Relaxed structures: P42/mnm CoGa3(100) on Cmcm CaAg(001)

3 cells of CoGa3(100) on 5 of CaAg(001), with [010] along [1-10]; the film is strained by −0.4% and −4.1% in the plane and +1.9% along its normal. The learned potential PET-MAD placed the film on the substrate, for up to three pairs of terminations. DFT then relaxed up to 6 Å on each side of the interface, with the rest of the substrate held and the rest of the film rigid, and the same atoms of each slab alone.

The interface (25 Ag, 25 Ca, 24 Co and 72 Ga atoms), relaxed in r2SCAN+rVV10:
146
Lattice="-1.9897 5.638 0 -17.9075 -5.638 0 0 0 38.4" pbc="T T F"
Ag -15.916 -4.712 7.681
Ca -15.919 -1.54 7.655
Ca -11.939 -1.54 7.655
Ca -7.96 -1.54 7.655
Ag -13.926 0.926 7.681
Ag -9.947 0.926 7.681
Ag -5.968 0.926 7.681
Ag -1.988 0.926 7.681
Ca -5.97 4.098 7.655
Ca -1.991 4.098 7.655
Ca -17.907 -4.029 9.918
Ca -13.927 -4.029 9.918
Ag -17.909 -0.86 9.905
Ag -13.929 -0.86 9.905
Ag -9.95 -0.86 9.905
Ag -5.97 -0.86 9.905
Ca -11.938 1.609 9.918
Ca -7.958 1.609 9.918
Ca -3.979 1.609 9.918
Ag -3.981 4.778 9.905
Ag -15.918 -4.814 12.222
Ca -15.918 -1.6 12.222
Ca -11.938 -1.6 12.222
Ca -7.959 -1.6 12.222
Ag -13.928 0.824 12.222
Ag -9.949 0.824 12.222
Ag -5.969 0.824 12.222
Ag -1.99 0.824 12.222
Ca -5.969 4.038 12.222
Ca -1.99 4.038 12.222
Ca -17.867 -3.974 14.473
Ca -14.038 -4.032 14.536
Ag -9.887 -0.87 14.478
Ag -14.011 -0.725 14.533
Ca -11.866 1.532 14.484
Ag -17.945 -0.787 14.62
Ag -6.066 -0.795 14.563
Ag -3.842 4.842 14.575
Ca -8.041 1.645 14.667
Ca -3.96 1.615 14.676
Ca -12.011 -1.813 16.414
Ag -1.542 0.731 16.889
Ca -5.899 4.173 16.908
Ag -16.21 -4.683 17.025
Ca -8.306 -1.56 16.977
Ca -15.82 -1.272 16.978
Ag -6.137 0.668 16.952
Ag -13.389 0.834 17.017
Ca -1.71 3.915 17.079
Ag -10.451 0.83 17.301
Ga -13.824 -3.862 17.629
Ga -3.895 2.078 17.671
Ga -8.146 2.12 17.824
Co -17.866 -5.218 19.113
Co -11.896 -3.276 19.115
Ga -16.974 -3.136 19.11
Ga -10.906 -1.236 19.061
Ga -13.785 -1.846 19.25
Co -5.978 -1.544 19.155
Ga -4.944 0.461 19.275
Ga -1.913 1.566 19.336
Ga -7.753 -0.029 19.435
Ga -17.774 -0.469 19.639
Ga -11.914 1.338 19.705
Ga -3.15 4.309 19.947
Ga -15.048 0.538 19.97
Ga -5.911 3.35 20.041
Ga -9.223 2.518 20.214
Co -15.827 -1.604 20.369
Co -9.858 0.302 20.372
Co -3.885 2.16 20.39
Ga -15.133 -3.636 21.129
Ga -9.339 -1.765 21.22
Ga -17.924 -4.668 21.325
Ga -12.113 -2.762 21.322
Ga -3.166 0.193 21.338
Ga -6.08 -0.937 21.398
Ga -17.347 -1.98 22.143
Ga -11.408 -0.085 22.149
Ga -14.375 -1.104 22.203
Co -16.399 0.148 22.235
Ga -8.421 0.742 22.245
Ga -5.382 1.729 22.201
Ga -2.418 2.711 22.214
Co -10.448 2.032 22.265
Co -4.493 3.888 22.262
Co -18.421 -3.581 23.409
Co -12.465 -1.7 23.416
Ga -1.328 -0.15 23.442
Co -6.504 0.166 23.446
Ga -16.306 -4.807 23.457
Ga -13.314 -3.897 23.465
Ga -10.378 -2.947 23.452
Ga -7.354 -2.023 23.487
Ga -4.392 -1.069 23.48
Ga -19.115 -1.626 24.41
Ga -16.132 -0.68 24.418
Ga -13.145 0.253 24.41
Ga -10.163 1.199 24.418
Ga -7.176 2.132 24.41
Ga -4.193 3.079 24.418
Co -17.799 -5.306 25.369
Co -11.83 -3.427 25.369
Ga -17.002 -3.098 25.371
Ga -13.911 -2.174 25.368
Co -5.861 -1.548 25.369
Ga -11.033 -1.219 25.371
Ga -7.942 -0.295 25.368
Ga -5.064 0.66 25.371
Ga -1.973 1.585 25.368
Co -15.823 -1.531 26.561
Ga -17.892 -0.293 26.597
Co -9.854 0.348 26.561
Ga -14.924 0.615 26.629
Ga -11.922 1.586 26.597
Co -3.885 2.228 26.561
Ga -8.954 2.494 26.629
Ga -5.953 3.466 26.597
Ga -2.985 4.374 26.629
Ga -18.156 -4.389 27.497
Ga -12.187 -2.51 27.497
Ga -6.217 -0.631 27.497
Ga -15.092 -3.44 27.561
Ga -9.123 -1.561 27.561
Ga -3.154 0.319 27.561
Co -16.454 0.21 28.451
Co -10.485 2.09 28.451
Co -4.515 3.969 28.451
Ga -17.159 -1.995 28.652
Ga -11.19 -0.115 28.652
Ga -5.221 1.764 28.652
Ga -14.482 -1.004 28.884
Ga -8.512 0.876 28.884
Ga -2.543 2.755 28.884
Co -18.391 -3.681 29.626
Co -12.422 -1.802 29.626
Co -6.453 0.078 29.626
Ga -16.38 -4.894 29.761
Ga -13.338 -3.904 29.787
Ga -10.411 -3.014 29.761
Ga -7.369 -2.025 29.787
Ga -4.442 -1.135 29.761
Ga -1.4 -0.146 29.787
Ga -18.741 -1.714 30.776
Ga -12.772 0.165 30.776
Ga -6.803 2.045 30.776

The strained slab of P42/mnm CoGa3(100) alone (24 Co and 72 Ga atoms), relaxed in r2SCAN+rVV10:
96
Lattice="-1.9897 5.638 0 -17.9075 -5.638 0 0 0 25.92" pbc="T T F"
Ga -13.738 0.252 6.531
Ga -7.775 2.131 6.529
Ga -1.805 4.009 6.53
Ga -16.849 -3.282 7.624
Ga -13.83 -2.168 7.59
Ga -10.88 -1.402 7.625
Ga -7.862 -0.288 7.588
Ga -4.91 0.477 7.623
Ga -1.893 1.591 7.589
Co -17.829 -5.322 7.75
Co -5.891 -1.563 7.749
Co -11.859 -3.442 7.751
Ga -17.746 -0.521 8.331
Ga -11.777 1.36 8.335
Ga -5.808 3.237 8.33
Ga -15.124 0.551 8.734
Ga -9.153 2.431 8.736
Ga -3.186 4.31 8.736
Co -15.802 -1.679 8.897
Co -9.832 0.201 8.897
Co -3.864 2.08 8.897
Ga -15.165 -3.647 9.817
Ga -9.195 -1.768 9.817
Ga -3.227 0.111 9.817
Ga -18.058 -4.623 9.877
Ga -12.089 -2.745 9.878
Ga -6.119 -0.864 9.877
Ga -17.308 -2.039 10.722
Ga -11.338 -0.16 10.722
Ga -5.37 1.72 10.722
Ga -14.372 -1.163 10.767
Co -16.4 0.096 10.802
Ga -8.403 0.716 10.768
Co -10.431 1.976 10.801
Ga -2.434 2.595 10.767
Co -4.462 3.855 10.802
Ga -16.332 -4.871 12.007
Ga -13.294 -3.944 12.025
Co -18.428 -3.619 11.971
Ga -10.363 -2.991 12.007
Ga -7.324 -2.065 12.024
Co -12.459 -1.74 11.971
Ga -4.394 -1.112 12.007
Ga -1.355 -0.185 12.025
Co -6.489 0.14 11.971
Ga -19.108 -1.669 12.964
Ga -16.125 -0.723 12.972
Ga -13.139 0.21 12.964
Ga -10.156 1.157 12.972
Ga -7.17 2.09 12.964
Ga -4.187 3.036 12.972
Co -17.793 -5.349 13.922
Co -11.823 -3.47 13.922
Ga -16.996 -3.141 13.924
Ga -13.905 -2.217 13.922
Co -5.854 -1.59 13.922
Ga -11.027 -1.262 13.924
Ga -7.936 -0.338 13.922
Ga -5.058 0.617 13.924
Ga -1.967 1.542 13.922
Co -15.817 -1.574 15.115
Co -9.848 0.305 15.115
Co -3.879 2.185 15.115
Ga -17.885 -0.336 15.151
Ga -14.917 0.572 15.182
Ga -11.916 1.543 15.151
Ga -8.948 2.451 15.182
Ga -5.947 3.423 15.151
Ga -2.979 4.331 15.182
Ga -18.149 -4.432 16.05
Ga -15.086 -3.483 16.114
Ga -12.18 -2.553 16.05
Ga -9.117 -1.604 16.114
Ga -6.211 -0.674 16.05
Ga -3.148 0.276 16.114
Co -16.447 0.167 17.005
Co -10.478 2.047 17.005
Co -4.509 3.926 17.005
Ga -17.153 -2.038 17.205
Ga -11.183 -0.158 17.205
Ga -5.214 1.721 17.205
Ga -14.475 -1.047 17.438
Ga -8.506 0.833 17.438
Ga -2.537 2.712 17.438
Co -18.385 -3.724 18.179
Co -12.416 -1.845 18.179
Co -6.446 0.035 18.179
Ga -16.374 -4.937 18.315
Ga -13.332 -3.947 18.34
Ga -10.405 -3.057 18.315
Ga -7.362 -2.068 18.34
Ga -4.436 -1.178 18.315
Ga -1.393 -0.189 18.34
Ga -18.735 -1.757 19.33
Ga -12.766 0.122 19.33
Ga -6.796 2.002 19.33

The interface (25 Ag, 25 Ca, 24 Co and 72 Ga atoms), relaxed in r2SCAN+rVV10:
146
Lattice="-1.9897 5.638 0 -17.9075 -5.638 0 0 0 35.84" pbc="T T F"
Ag -15.916 -4.712 6.633
Ca -15.919 -1.54 6.608
Ca -11.939 -1.54 6.608
Ca -7.96 -1.54 6.608
Ag -13.926 0.926 6.633
Ag -9.947 0.926 6.633
Ag -5.968 0.926 6.633
Ag -1.988 0.926 6.633
Ca -5.97 4.098 6.608
Ca -1.991 4.098 6.608
Ca -17.907 -4.029 8.871
Ca -13.927 -4.029 8.871
Ag -17.909 -0.86 8.857
Ag -13.929 -0.86 8.857
Ag -9.95 -0.86 8.857
Ag -5.97 -0.86 8.857
Ca -11.938 1.609 8.871
Ca -7.958 1.609 8.871
Ca -3.979 1.609 8.871
Ag -3.981 4.778 8.857
Ag -15.918 -4.814 11.174
Ca -15.918 -1.6 11.174
Ca -11.938 -1.6 11.174
Ca -7.959 -1.6 11.174
Ag -13.928 0.824 11.174
Ag -9.949 0.824 11.174
Ag -5.969 0.824 11.174
Ag -1.99 0.824 11.174
Ca -5.969 4.038 11.174
Ca -1.99 4.038 11.174
Ca -13.951 -4.097 13.372
Ag -10.055 -0.744 13.434
Ca -17.869 -4.066 13.495
Ag -13.895 -0.807 13.476
Ca -12.126 1.732 13.505
Ca -7.838 1.666 13.522
Ag -17.957 -0.849 13.555
Ag -5.795 -0.757 13.557
Ag -3.923 4.84 13.601
Ca -3.864 1.651 13.7
Ag -10.064 1.131 15.447
Ca -15.787 -1.89 15.556
Ca -7.981 -1.435 15.758
Ca -12.097 -1.48 15.901
Ag -1.776 0.865 15.874
Ag -17.541 0.715 16.02
Ag -5.796 0.777 15.963
Ag -14.647 1.019 16.041
Ca -5.826 3.999 16.144
Ca -1.845 4.125 16.173
Ga -12.215 1.727 16.832
Ga -8.005 1.879 16.954
Ga -3.758 1.96 17.27
Ga -9.994 0.077 17.679
Ga -16.977 -3.598 17.901
Ga -14.353 -0.741 17.936
Ga -17.249 -1 18.014
Ga -13.932 -3.213 18.231
Ga -4.947 0.009 18.534
Ga -1.706 0.808 18.502
Co -7.821 3.534 18.597
Ga -10.79 -2.054 18.671
Co -13.756 1.507 18.685
Ga -7.757 -0.836 18.782
Co -19.412 -0.07 18.769
Ga -2.939 3.725 19.276
Ga -5.778 2.766 19.483
Co -15.757 -2.205 19.68
Ga -11.785 0.813 19.674
Ga -8.94 1.821 19.67
Co -3.724 1.566 19.778
Co -9.748 -0.371 19.993
Ga -15.574 -4.552 20.149
Ga -15.058 0.151 20.079
Ga -18.283 -1.494 20.283
Ga -12.134 -3.149 20.724
Ga -3.005 -0.418 20.675
Ga -9.058 -2.337 20.847
Ga -5.946 -1.437 20.804
Ga -0.331 0.593 20.797
Ga -14.378 -1.912 21.64
Ga -2.19 2.344 21.553
Ga -5.156 1.075 21.663
Co -4.41 3.268 21.715
Ga -16.894 -2.882 21.804
Ga -11.212 -0.806 21.803
Co -16.433 -0.567 21.761
Ga -8.269 0.169 21.756
Co -10.385 1.377 21.785
Co -12.449 -2.386 22.905
Co -6.362 -0.473 22.919
Ga -18.276 0.174 22.923
Ga -15.274 1.066 22.91
Ga -12.352 1.999 22.922
Ga -6.286 3.915 22.939
Ga -3.243 4.827 22.938
Co -18.361 -4.261 22.988
Ga -9.189 2.961 22.952
Ga -19.037 -2.287 23.905
Ga -16.054 -1.341 23.913
Ga -13.068 -0.408 23.905
Ga -10.085 0.539 23.913
Ga -7.099 1.471 23.905
Ga -4.116 2.418 23.913
Ga -16.921 -3.759 24.867
Ga -13.839 -2.839 24.865
Ga -10.951 -1.88 24.867
Ga -7.869 -0.96 24.865
Co -19.711 -0.333 24.872
Ga -4.982 -0.001 24.867
Ga -1.9 0.92 24.865
Co -13.742 1.546 24.872
Co -7.773 3.425 24.872
Co -15.745 -2.185 26.041
Co -9.776 -0.305 26.041
Co -3.807 1.574 26.041
Ga -17.819 -1.007 26.108
Ga -14.838 -0.051 26.143
Ga -11.85 0.873 26.108
Ga -8.869 1.828 26.143
Ga -5.881 2.752 26.108
Ga -2.9 3.707 26.143
Ga -18.081 -4.986 26.974
Ga -12.112 -3.107 26.974
Ga -6.143 -1.227 26.974
Ga -15.048 -4.069 27.085
Ga -9.079 -2.189 27.085
Ga -3.11 -0.31 27.085
Co -16.38 -0.468 27.948
Co -10.411 1.411 27.948
Co -4.441 3.29 27.948
Ga -17.213 -2.553 28.461
Ga -14.37 -1.642 28.477
Ga -11.244 -0.673 28.461
Ga -8.401 0.238 28.477
Ga -5.275 1.206 28.461
Ga -2.432 2.117 28.477
Co -18.294 -4.454 29.108
Co -12.325 -2.575 29.108
Co -6.356 -0.695 29.108
Ga -18.265 0.121 29.169
Ga -12.296 2.001 29.169
Ga -6.326 3.88 29.169
Ga -15.257 1.03 29.262
Ga -9.288 2.909 29.262
Ga -3.318 4.788 29.262

The strained slab of P42/mnm CoGa3(100) alone (24 Co and 72 Ga atoms), relaxed in r2SCAN+rVV10:
96
Lattice="-1.9897 5.638 0 -17.9075 -5.638 0 0 0 25.6" pbc="T T F"
Ga -12.847 0.272 6.724
Ga -8.615 2.093 6.75
Ga -17.665 -0.217 6.985
Ga -10.37 0.35 7.06
Ga -15.198 -0.588 7.176
Ga -1.375 3.287 7.285
Ga -13.865 -2.829 8.018
Ga -16.946 -3.682 8.129
Ga -10.927 -2.026 8.134
Ga -4.796 -0.102 8.139
Ga -1.811 0.931 8.216
Ga -7.782 -0.918 8.291
Co -19.642 -0.274 8.311
Co -13.887 1.602 8.305
Co -7.829 3.544 8.27
Ga -5.777 2.606 8.801
Ga -3.132 3.728 9.224
Co -15.674 -2.237 9.438
Co -9.764 -0.39 9.366
Ga -11.89 0.848 9.381
Co -3.81 1.491 9.445
Ga -8.919 1.83 9.428
Ga -17.799 -1.121 9.513
Ga -14.751 -0.057 9.641
Ga -15.023 -4.254 10.29
Ga -18.022 -5.176 10.438
Ga -12.164 -3.167 10.404
Ga -9.133 -2.361 10.371
Ga -3.152 -0.479 10.409
Ga -5.912 -1.459 10.465
Ga -11.23 -0.808 11.333
Ga -8.335 0.068 11.347
Ga -5.357 1.151 11.272
Ga -2.335 2.021 11.322
Ga -17.073 -2.757 11.383
Ga -14.319 -1.838 11.436
Co -16.357 -0.521 11.413
Co -10.383 1.357 11.37
Co -4.359 3.253 11.372
Co -18.346 -4.259 12.564
Co -12.36 -2.388 12.594
Co -6.401 -0.491 12.551
Ga -18.24 0.16 12.598
Ga -15.179 1.061 12.595
Ga -12.291 2.019 12.565
Ga -9.216 2.948 12.568
Ga -6.289 3.889 12.596
Ga -3.23 4.82 12.594
Ga -19.021 -2.3 13.543
Ga -13.052 -0.42 13.543
Ga -7.083 1.459 13.543
Ga -16.039 -1.353 13.551
Ga -10.07 0.526 13.551
Ga -4.1 2.406 13.551
Ga -16.905 -3.772 14.505
Ga -13.823 -2.851 14.503
Ga -10.936 -1.892 14.505
Ga -7.854 -0.972 14.503
Co -19.695 -0.346 14.51
Ga -4.966 -0.013 14.505
Ga -1.885 0.907 14.503
Co -13.726 1.534 14.51
Co -7.757 3.413 14.51
Co -15.729 -2.197 15.679
Ga -17.803 -1.019 15.746
Co -9.76 -0.318 15.679
Ga -11.834 0.861 15.746
Co -3.791 1.562 15.679
Ga -5.865 2.74 15.746
Ga -14.822 -0.064 15.781
Ga -8.853 1.816 15.781
Ga -2.884 3.695 15.781
Ga -18.066 -4.998 16.612
Ga -12.096 -3.119 16.612
Ga -6.127 -1.24 16.612
Ga -15.033 -4.081 16.723
Ga -9.064 -2.202 16.723
Ga -3.094 -0.322 16.723
Co -16.364 -0.481 17.586
Co -10.395 1.399 17.586
Co -4.426 3.278 17.586
Ga -17.198 -2.565 18.099
Ga -14.354 -1.654 18.115
Ga -11.228 -0.686 18.099
Ga -8.385 0.225 18.115
Ga -5.259 1.194 18.099
Ga -2.416 2.105 18.115
Co -18.279 -4.466 18.746
Co -12.31 -2.587 18.746
Co -6.34 -0.708 18.746
Ga -18.249 0.109 18.807
Ga -12.28 1.988 18.807
Ga -6.311 3.868 18.807
Ga -15.241 1.017 18.9
Ga -9.272 2.897 18.9
Ga -3.303 4.776 18.9

The interface (25 Ag, 25 Ca, 24 Co and 72 Ga atoms), relaxed in r2SCAN+rVV10:
146
Lattice="-1.9897 5.638 0 -17.9075 -5.638 0 0 0 38.4" pbc="T T F"
Ag -15.916 -4.712 7.689
Ca -15.919 -1.54 7.664
Ca -11.939 -1.54 7.664
Ca -7.96 -1.54 7.664
Ag -13.926 0.926 7.689
Ag -9.947 0.926 7.689
Ag -5.968 0.926 7.689
Ag -1.988 0.926 7.689
Ca -5.97 4.098 7.664
Ca -1.991 4.098 7.664
Ca -17.907 -4.029 9.926
Ca -13.927 -4.029 9.926
Ag -17.909 -0.86 9.913
Ag -13.929 -0.86 9.913
Ag -9.95 -0.86 9.913
Ag -5.97 -0.86 9.913
Ca -11.938 1.609 9.926
Ca -7.958 1.609 9.926
Ca -3.979 1.609 9.926
Ag -3.981 4.778 9.913
Ag -15.918 -4.814 12.23
Ca -15.918 -1.6 12.23
Ca -11.938 -1.6 12.23
Ca -7.959 -1.6 12.23
Ag -13.928 0.824 12.23
Ag -9.949 0.824 12.23
Ag -5.969 0.824 12.23
Ag -1.99 0.824 12.23
Ca -5.969 4.038 12.23
Ca -1.99 4.038 12.23
Ca -14.023 -3.908 14.521
Ag -6.113 -0.888 14.537
Ca -11.839 1.534 14.516
Ca -7.986 1.645 14.485
Ca -17.952 -3.924 14.568
Ag -9.702 -0.858 14.598
Ag -17.977 -0.661 14.635
Ag -14.027 -0.654 14.556
Ca -4.006 1.524 14.642
Ag -3.89 4.802 14.622
Ca -11.951 -1.652 16.401
Ag -6.293 0.671 16.775
Ag -16.163 -4.415 16.938
Ca -15.924 -0.996 16.9
Ag -1.863 0.762 16.927
Ca -5.99 3.919 16.902
Ag -13.628 0.972 17.039
Ag -9.692 0.627 17.055
Ca -1.848 4.103 17.085
Ca -8.063 -2.005 17.161
Ga -4.633 1.109 18.705
Co -17.842 -4.814 18.942
Co -11.734 -2.86 18.933
Ga -16.949 -2.752 19.034
Ga -13.747 -1.709 18.957
Co -5.819 -0.87 18.982
Ga -10.829 -0.799 19.022
Ga -7.733 0.48 19.007
Ga -1.882 1.963 19.249
Ga -17.744 -0.023 19.611
Ga -14.908 0.953 19.652
Ga -11.731 1.899 19.681
Ga -8.824 2.936 19.933
Ga -3.15 4.794 19.891
Ga -5.902 3.783 19.951
Co -15.715 -1.155 20.123
Co -9.721 0.794 20.174
Co -3.825 2.632 20.214
Ga -14.995 -3.168 20.975
Ga -8.989 -1.238 20.994
Ga -12.014 -2.349 21.141
Ga -6.066 -0.236 21.131
Ga -3.27 0.61 21.143
Ga -17.849 -4.253 21.182
Ga -17.207 -1.575 21.974
Ga -14.268 -0.601 21.981
Ga -11.234 0.329 21.979
Co -16.338 0.573 22.032
Ga -2.345 3.137 22.042
Ga -8.313 1.282 22.063
Ga -5.312 2.229 22.054
Co -10.356 2.497 22.068
Co -4.414 4.367 22.078
Co -18.345 -3.127 23.232
Ga -10.288 -2.483 23.238
Co -12.376 -1.243 23.219
Ga -16.217 -4.351 23.287
Ga -13.228 -3.451 23.268
Ga -7.22 -1.566 23.26
Ga -4.335 -0.628 23.289
Ga -1.256 0.311 23.268
Co -6.421 0.626 23.276
Ga -19.036 -1.163 24.219
Ga -16.053 -0.217 24.227
Ga -13.067 0.716 24.219
Ga -10.084 1.663 24.227
Ga -7.098 2.595 24.219
Ga -4.115 3.542 24.227
Co -17.71 -4.838 25.206
Co -11.741 -2.959 25.206
Ga -16.924 -2.629 25.173
Ga -13.826 -1.751 25.183
Co -5.772 -1.08 25.206
Ga -10.955 -0.75 25.173
Ga -7.857 0.129 25.183
Ga -4.986 1.129 25.173
Ga -1.888 2.008 25.183
Co -15.735 -1.07 26.375
Ga -17.788 0.196 26.413
Co -9.766 0.809 26.375
Ga -11.819 2.075 26.413
Co -3.797 2.689 26.375
Ga -5.85 3.954 26.413
Ga -14.848 1.08 26.456
Ga -8.879 2.959 26.456
Ga -2.91 4.839 26.456
Ga -18.059 -3.962 27.326
Ga -12.09 -2.083 27.326
Ga -6.12 -0.203 27.326
Ga -15.006 -2.986 27.39
Ga -9.037 -1.107 27.39
Ga -3.068 0.772 27.39
Co -16.369 0.67 28.307
Co -10.4 2.549 28.307
Co -4.431 4.428 28.307
Ga -17.131 -1.547 28.377
Ga -11.162 0.333 28.377
Ga -5.193 2.212 28.377
Ga -14.367 -0.573 28.608
Ga -8.398 1.307 28.608
Ga -2.429 3.186 28.608
Co -18.315 -3.203 29.426
Co -12.346 -1.323 29.426
Co -6.377 0.556 29.426
Ga -16.32 -4.374 29.603
Ga -10.351 -2.495 29.603
Ga -4.382 -0.615 29.603
Ga -13.214 -3.427 29.66
Ga -7.245 -1.548 29.66
Ga -1.276 0.331 29.66
Ga -18.682 -1.294 30.684
Ga -12.713 0.586 30.684
Ga -6.744 2.465 30.684
Ga -16.175 -0.282 30.773
Ga -10.206 1.597 30.773
Ga -4.237 3.477 30.773

The strained slab of P42/mnm CoGa3(100) alone (24 Co and 72 Ga atoms), relaxed in r2SCAN+rVV10:
96
Lattice="-1.9897 5.638 0 -17.9075 -5.638 0 0 0 25.6" pbc="T T F"
Ga -16.812 -2.695 6.848
Ga -10.843 -0.816 6.846
Ga -4.874 1.063 6.849
Ga -13.803 -1.778 6.948
Ga -7.834 0.102 6.949
Ga -1.864 1.98 6.947
Co -17.757 -4.726 7.001
Co -11.788 -2.847 7.001
Co -5.819 -0.968 7.003
Ga -17.702 0.007 7.663
Ga -14.896 0.935 7.707
Ga -11.734 1.884 7.66
Ga -8.929 2.816 7.714
Ga -5.764 3.765 7.665
Ga -2.957 4.693 7.706
Co -15.699 -1.179 8.131
Co -9.731 0.7 8.131
Co -3.76 2.579 8.131
Ga -15.067 -3.197 9.032
Ga -9.102 -1.32 9.031
Ga -3.127 0.561 9.032
Ga -17.973 -4.23 9.167
Ga -12.004 -2.351 9.167
Ga -6.033 -0.472 9.168
Ga -17.199 -1.602 9.974
Ga -14.272 -0.646 10.002
Ga -11.232 0.278 9.974
Co -16.328 0.548 10.019
Ga -8.303 1.231 10.003
Ga -5.26 2.156 9.975
Co -10.359 2.427 10.019
Ga -2.333 3.114 10.002
Co -4.39 4.306 10.019
Co -18.344 -3.167 11.223
Co -12.375 -1.288 11.223
Co -6.406 0.591 11.223
Ga -16.236 -4.415 11.254
Ga -13.212 -3.5 11.26
Ga -10.266 -2.535 11.255
Ga -7.243 -1.62 11.261
Ga -4.297 -0.656 11.255
Ga -1.273 0.259 11.261
Ga -19.029 -1.206 12.196
Ga -16.046 -0.259 12.204
Ga -13.06 0.673 12.196
Ga -10.077 1.62 12.204
Ga -7.091 2.553 12.196
Ga -4.108 3.499 12.204
Ga -16.917 -2.672 13.15
Ga -10.948 -0.793 13.15
Ga -4.979 1.087 13.15
Co -17.703 -4.881 13.183
Co -11.734 -3.002 13.183
Ga -13.819 -1.793 13.16
Co -5.765 -1.122 13.183
Ga -7.85 0.086 13.16
Ga -1.881 1.965 13.16
Co -15.728 -1.113 14.351
Ga -17.781 0.153 14.389
Co -9.759 0.766 14.351
Ga -14.841 1.037 14.432
Ga -11.812 2.032 14.389
Co -3.79 2.646 14.351
Ga -8.872 2.917 14.432
Ga -5.842 3.912 14.389
Ga -2.903 4.796 14.432
Ga -18.052 -4.005 15.303
Ga -12.082 -2.125 15.303
Ga -6.113 -0.246 15.303
Ga -14.999 -3.029 15.367
Ga -9.03 -1.15 15.367
Ga -3.06 0.73 15.367
Co -16.362 0.627 16.284
Co -10.393 2.506 16.284
Co -4.423 4.386 16.284
Ga -17.124 -1.589 16.354
Ga -11.155 0.29 16.354
Ga -5.186 2.169 16.354
Ga -14.36 -0.615 16.585
Ga -8.391 1.264 16.585
Ga -2.422 3.143 16.585
Co -18.308 -3.245 17.403
Co -12.339 -1.366 17.403
Co -6.369 0.513 17.403
Ga -16.313 -4.417 17.579
Ga -13.207 -3.47 17.637
Ga -10.344 -2.537 17.579
Ga -7.238 -1.591 17.637
Ga -4.375 -0.658 17.579
Ga -1.269 0.289 17.637
Ga -18.675 -1.336 18.66
Ga -16.168 -0.325 18.75
Ga -12.706 0.543 18.66
Ga -10.198 1.554 18.75
Ga -6.737 2.422 18.66
Ga -4.229 3.434 18.75
